Relaxed structures from a DFT study of MeCHO adsorbed on amorphous HfO2 with 6.7 OH per nm²

They can include metastable forms and reference structures, such as a clean host or a free molecule. Learned potentials proposed many of the starting structures, and made any amorphous part.

A slab (C2H18Hf28O64), relaxed in r2SCAN+rVV10 with the first 49 atoms held:
112
Lattice="11.0452 0 0 -0.3012 10.8186 0 0 0 34" pbc="T T F"
H 3.936 6.808 5
O 4.146 7.473 5.655
H 0.503 1.544 6.021
H 2.618 3.776 6.006
O 1.034 0.885 6.479
O 1.971 3.436 6.627
H 6.892 8.544 6.691
O 1.544 9.102 6.869
O 9.528 8.735 7.066
Hf 3.057 7.979 7.209
H 4.377 10.627 7.22
O 2.018 6.307 7.3
O 4.565 9.685 7.311
O 6.901 8.257 7.61
Hf -0.088 9.996 7.559
O 10.165 4.413 7.75
Hf 2.333 1.742 7.914
O 4.261 1.958 7.916
Hf 1.026 4.792 7.981
H 6.879 6.044 7.958
O 9.872 0.572 8.287
O 6.962 5.309 8.578
O 7.571 2.533 8.751
Hf 8.725 8.243 8.782
O 1.72 0.124 8.932
Hf 5.617 9.168 9.042
O 1.548 3.061 9.13
Hf 8.717 4.309 9.109
O 3.958 7.954 9.117
Hf 5.618 2.347 9.356
O 9.403 6.454 9.389
O 10.53 9.066 9.431
O 5.564 0.263 9.567
Hf 8.797 1.012 9.78
O 7.66 9.826 9.836
O 0.983 5.385 9.872
O 5.046 4.194 9.951
O 6.887 7.56 9.973
O 9.74 2.813 10.215
Hf 6.206 5.764 10.69
O 1.466 8.172 10.661
Hf 0.733 10.249 10.7
Hf -0.152 6.857 10.828
Hf 0.517 3.438 10.92
O 7.726 4.499 10.956
O 4.279 2.079 11.061
O 6.846 1.814 11.203
Hf 3.387 7.977 11.179
O 5.192 9.052 11.168
O 9.961 0.164 11.26
O 0.985 1.475 11.346
O 4.17 6.112 11.327
Hf 5.168 0.308 11.643
O 10.299 5.032 11.598
O 2.805 10.173 11.553
Hf 4.018 4.006 11.749
Hf 7.388 8.696 11.741
O 9.411 8.09 11.79
O 2.089 3.843 12.169
O 6.743 6.885 12.459
O 6.693 10.456 12.492
Hf 7.468 3.114 12.633
O 5.754 4.229 12.616
O 0.453 9.907 12.725
O 0.4 6.854 12.91
Hf 10.792 1.061 12.996
O -0.068 3.15 13.239
O 3.022 8.105 13.239
O 8.862 1.724 13.253
O 4.431 0.232 13.526
Hf 10.23 5.143 13.585
Hf 2.272 10.083 13.717
O 8.284 4.693 13.815
Hf 10.169 8.599 13.755
O 7.943 8.763 13.836
H 5.79 4.936 13.859
O 3.193 5.18 13.997
Hf 7.905 0.136 14.148
O 1.569 1.218 14.106
O 6.577 1.858 14.136
Hf 1.866 3.335 14.171
O 3.862 2.829 14.385
Hf 7.444 6.73 14.379
Hf 1.926 6.805 14.375
O 9.627 10.521 14.395
O 9.482 6.837 14.617
O 0.756 5.033 14.84
O 5.869 5.403 14.774
O 0.973 8.602 14.848
Hf 4.918 1.31 15.184
O 3.131 10.479 15.64
O 6.244 10.67 15.717
Hf 4.242 4.708 15.756
O 6.7 7.641 15.995
H 6.171 9.742 16.012
O 2.984 6.493 16.136
O 2.413 3.577 16.329
O 5.457 3.028 16.431
H 6.384 3.276 16.376
H 1.773 0.438 16.575
H 6.125 7.131 16.587
C 2.803 0.125 16.788
H 1.771 4.136 16.783
H 3.034 2.125 17.036
H 3.226 6.935 16.953
O 3.582 1.305 17.112
O 4.901 5.587 17.462
H 1.995 9.065 17.626
C 2.57 9.947 17.912
H 5.473 5.082 18.045
H 3.609 9.665 18.091
H 2.148 10.364 18.826

A slab (C2H18Hf28O64), relaxed in r2SCAN+rVV10 with the first 49 atoms held:
112
Lattice="11.0452 0 0 -0.3012 10.8186 0 0 0 34" pbc="T T F"
H 3.936 6.808 5
O 4.146 7.473 5.655
H 0.503 1.544 6.021
H 2.618 3.776 6.006
O 1.034 0.885 6.479
O 1.971 3.436 6.627
H 6.892 8.544 6.691
O 1.544 9.102 6.869
O 9.528 8.735 7.066
Hf 3.057 7.979 7.209
H 4.377 10.627 7.22
O 2.018 6.307 7.3
O 4.565 9.685 7.311
O 6.901 8.257 7.61
Hf -0.088 9.996 7.559
O 10.165 4.413 7.75
Hf 2.333 1.742 7.914
O 4.261 1.958 7.916
Hf 1.026 4.792 7.981
H 6.879 6.044 7.958
O 9.872 0.572 8.287
O 6.962 5.309 8.578
O 7.571 2.533 8.751
Hf 8.725 8.243 8.782
O 1.72 0.124 8.932
Hf 5.617 9.168 9.042
O 1.548 3.061 9.13
Hf 8.717 4.309 9.109
O 3.958 7.954 9.117
Hf 5.618 2.347 9.356
O 9.403 6.454 9.389
O 10.53 9.066 9.431
O 5.564 0.263 9.567
Hf 8.797 1.012 9.78
O 7.66 9.826 9.836
O 0.983 5.385 9.872
O 5.046 4.194 9.951
O 6.887 7.56 9.973
O 9.74 2.813 10.215
Hf 6.206 5.764 10.69
O 1.466 8.172 10.661
Hf 0.733 10.249 10.7
Hf -0.152 6.857 10.828
Hf 0.517 3.438 10.92
O 7.726 4.499 10.956
O 4.279 2.079 11.061
O 6.846 1.814 11.203
Hf 3.387 7.977 11.179
O 5.192 9.052 11.168
O 9.961 0.161 11.26
O 0.983 1.474 11.341
O 4.171 6.112 11.327
Hf 5.158 0.305 11.645
O 10.297 5.032 11.597
O 2.806 10.173 11.556
Hf 7.386 8.698 11.74
Hf 4.02 4.006 11.752
O 9.411 8.091 11.789
O 2.09 3.844 12.165
O 6.745 6.887 12.459
O 6.687 10.456 12.494
Hf 7.472 3.115 12.628
O 5.757 4.23 12.616
O 0.458 9.907 12.727
O 0.399 6.853 12.909
Hf 10.793 1.061 12.992
O 8.864 1.723 13.25
O -0.068 3.15 13.235
O 3.022 8.107 13.24
O 4.421 0.237 13.531
Hf 10.23 5.142 13.585
Hf 10.168 8.598 13.749
Hf 2.269 10.085 13.736
O 8.284 4.693 13.818
O 7.946 8.765 13.833
H 5.79 4.94 13.858
O 3.195 5.18 13.992
Hf 7.908 0.135 14.146
O 1.571 1.223 14.092
O 6.582 1.858 14.131
Hf 1.869 3.334 14.167
O 3.866 2.829 14.374
Hf 7.444 6.731 14.377
Hf 1.928 6.801 14.371
O 9.632 10.521 14.396
O 9.483 6.838 14.616
O 0.757 5.03 14.837
O 5.867 5.409 14.773
O 0.972 8.596 14.846
Hf 4.93 1.318 15.18
O 3.151 10.475 15.662
O 6.249 10.67 15.714
Hf 4.24 4.705 15.754
O 6.702 7.649 15.992
H 6.177 9.74 16.004
O 2.98 6.488 16.134
H 6.407 3.303 16.291
O 2.422 3.557 16.319
O 5.487 3.045 16.407
H 1.099 0.763 16.456
H 6.125 7.141 16.584
H 1.781 4.105 16.786
C 3.042 0 16.945
H 3.204 6.913 16.965
H 0.823 9.899 16.974
H 3.047 2.032 17.055
C 1.554 0.064 17.16
O 3.683 1.284 17.161
O 4.886 5.578 17.468
H 3.217 10.146 17.668
H 5.464 5.066 18.039
H 1.339 0.366 18.186

A slab (C2H18Hf28O64), relaxed in r2SCAN+rVV10 with the first 49 atoms held:
112
Lattice="11.0452 0 0 -0.3012 10.8186 0 0 0 34" pbc="T T F"
H 3.936 6.808 5
O 4.146 7.473 5.655
H 0.503 1.544 6.021
H 2.618 3.776 6.006
O 1.034 0.885 6.479
O 1.971 3.436 6.627
H 6.892 8.544 6.691
O 1.544 9.102 6.869
O 9.528 8.735 7.066
Hf 3.057 7.979 7.209
H 4.377 10.627 7.22
O 2.018 6.307 7.3
O 4.565 9.685 7.311
O 6.901 8.257 7.61
Hf -0.088 9.996 7.559
O 10.165 4.413 7.75
Hf 2.333 1.742 7.914
O 4.261 1.958 7.916
Hf 1.026 4.792 7.981
H 6.879 6.044 7.958
O 9.872 0.572 8.287
O 6.962 5.309 8.578
O 7.571 2.533 8.751
Hf 8.725 8.243 8.782
O 1.72 0.124 8.932
Hf 5.617 9.168 9.042
O 1.548 3.061 9.13
Hf 8.717 4.309 9.109
O 3.958 7.954 9.117
Hf 5.618 2.347 9.356
O 9.403 6.454 9.389
O 10.53 9.066 9.431
O 5.564 0.263 9.567
Hf 8.797 1.012 9.78
O 7.66 9.826 9.836
O 0.983 5.385 9.872
O 5.046 4.194 9.951
O 6.887 7.56 9.973
O 9.74 2.813 10.215
Hf 6.206 5.764 10.69
O 1.466 8.172 10.661
Hf 0.733 10.249 10.7
Hf -0.152 6.857 10.828
Hf 0.517 3.438 10.92
O 7.726 4.499 10.956
O 4.279 2.079 11.061
O 6.846 1.814 11.203
Hf 3.387 7.977 11.179
O 5.192 9.052 11.168
O 9.976 0.159 11.24
O 0.988 1.483 11.341
O 4.174 6.112 11.331
O 2.794 10.166 11.545
Hf 5.18 0.3 11.641
O 10.292 5.037 11.589
Hf 4.028 3.997 11.774
O 9.4 8.09 11.799
Hf 7.373 8.717 11.767
O 2.084 3.884 12.164
O 6.734 6.89 12.476
O 6.684 10.466 12.546
Hf 7.484 3.121 12.592
O 5.78 4.256 12.604
O 0.449 9.895 12.722
O 0.392 6.862 12.918
Hf 10.779 1.057 12.975
O 8.85 1.713 13.209
O -0.081 3.153 13.229
O 3.015 8.108 13.247
O 4.396 0.171 13.512
Hf 10.23 5.149 13.572
Hf 10.149 8.588 13.749
Hf 2.237 10.078 13.746
O 8.294 4.674 13.825
H 5.821 4.837 13.929
O 7.942 8.756 13.865
O 3.202 5.216 14.017
O 1.56 1.228 14.068
O 6.545 1.895 14.1
Hf 7.938 0.166 14.234
Hf 1.855 3.312 14.152
O 3.898 2.873 14.263
Hf 7.42 6.695 14.38
Hf 1.922 6.806 14.377
O 9.647 10.506 14.359
O 9.459 6.823 14.628
O 0.737 5.037 14.832
O 5.907 5.263 14.861
O 0.985 8.613 14.862
Hf 4.909 1.313 15.065
O 6.115 10.63 15.652
O 3.081 10.679 15.7
H 7.614 3.187 15.751
Hf 4.178 4.668 15.778
H 5.999 9.693 15.893
O 8.671 1.5 16.044
O 6.614 7.615 15.963
O 2.35 3.571 16.247
O 2.953 6.445 16.175
C 8.425 2.671 16.287
H 2.455 10.734 16.426
H 6.027 7.104 16.54
O 5.04 2.784 16.616
H 1.685 4.169 16.607
H 9.679 4.296 16.749
H 3.158 6.898 16.996
C 9.2 3.46 17.273
O 4.883 5.496 17.5
H 4.982 2.718 17.57
H 9.95 2.854 17.777
H 8.517 3.919 17.994
H 5.631 5.12 17.969

A slab (C2H18Hf28O64), relaxed in r2SCAN+rVV10 with the first 49 atoms held:
112
Lattice="11.0452 0 0 -0.3012 10.8186 0 0 0 34" pbc="T T F"
H 3.936 6.808 5
O 4.146 7.473 5.655
H 0.503 1.544 6.021
H 2.618 3.776 6.006
O 1.034 0.885 6.479
O 1.971 3.436 6.627
H 6.892 8.544 6.691
O 1.544 9.102 6.869
O 9.528 8.735 7.066
Hf 3.057 7.979 7.209
H 4.377 10.627 7.22
O 2.018 6.307 7.3
O 4.565 9.685 7.311
O 6.901 8.257 7.61
Hf -0.088 9.996 7.559
O 10.165 4.413 7.75
Hf 2.333 1.742 7.914
O 4.261 1.958 7.916
Hf 1.026 4.792 7.981
H 6.879 6.044 7.958
O 9.872 0.572 8.287
O 6.962 5.309 8.578
O 7.571 2.533 8.751
Hf 8.725 8.243 8.782
O 1.72 0.124 8.932
Hf 5.617 9.168 9.042
O 1.548 3.061 9.13
Hf 8.717 4.309 9.109
O 3.958 7.954 9.117
Hf 5.618 2.347 9.356
O 9.403 6.454 9.389
O 10.53 9.066 9.431
O 5.564 0.263 9.567
Hf 8.797 1.012 9.78
O 7.66 9.826 9.836
O 0.983 5.385 9.872
O 5.046 4.194 9.951
O 6.887 7.56 9.973
O 9.74 2.813 10.215
Hf 6.206 5.764 10.69
O 1.466 8.172 10.661
Hf 0.733 10.249 10.7
Hf -0.152 6.857 10.828
Hf 0.517 3.438 10.92
O 7.726 4.499 10.956
O 4.279 2.079 11.061
O 6.846 1.814 11.203
Hf 3.387 7.977 11.179
O 5.192 9.052 11.168
O 9.964 0.165 11.258
O 0.988 1.483 11.342
O 4.175 6.115 11.334
O 2.796 10.181 11.549
Hf 5.15 0.297 11.635
O 10.294 5.039 11.593
Hf 7.385 8.697 11.743
Hf 4.031 3.991 11.785
O 9.41 8.094 11.794
O 2.082 3.907 12.156
O 6.743 6.887 12.467
O 6.693 10.461 12.483
Hf 7.488 3.132 12.595
O 5.791 4.26 12.595
O 0.452 9.909 12.73
O 0.392 6.874 12.921
Hf 10.792 1.063 12.987
O -0.073 3.156 13.227
O 3.013 8.117 13.246
O 8.863 1.726 13.254
O 4.445 0.138 13.532
Hf 10.234 5.16 13.578
O 8.3 4.681 13.833
Hf 10.16 8.603 13.756
O 7.943 8.77 13.836
Hf 2.254 10.091 13.764
H 5.807 4.876 13.903
O 3.205 5.227 14.027
Hf 7.907 0.131 14.138
O 1.564 1.231 14.075
O 6.573 1.881 14.086
Hf 1.867 3.33 14.147
O 3.894 2.853 14.173
Hf 7.424 6.705 14.382
Hf 1.926 6.81 14.382
O 9.626 10.528 14.397
O 9.467 6.841 14.625
O 0.743 5.04 14.831
O 5.89 5.321 14.822
O 0.991 8.633 14.863
Hf 4.918 1.374 15.063
H 9.163 2.65 15.46
O 3.115 10.723 15.705
O 6.243 10.741 15.711
Hf 4.205 4.726 15.808
O 6.661 7.635 15.968
H 6.131 9.824 16.023
O 2.403 3.562 16.222
O 2.915 6.468 16.195
O 5.092 2.874 16.548
H 2.52 10.788 16.457
C 9.107 2.587 16.555
H 1.74 4.126 16.637
H 6.071 7.131 16.554
H 8.51 1.725 16.857
H 10.135 2.486 16.914
H 9.114 4.771 16.89
H 3.142 6.95 16.994
H 5.875 3.009 17.106
C 8.51 3.854 17.052
O 4.962 5.636 17.433
O 7.433 3.937 17.605
H 5.741 5.26 17.857
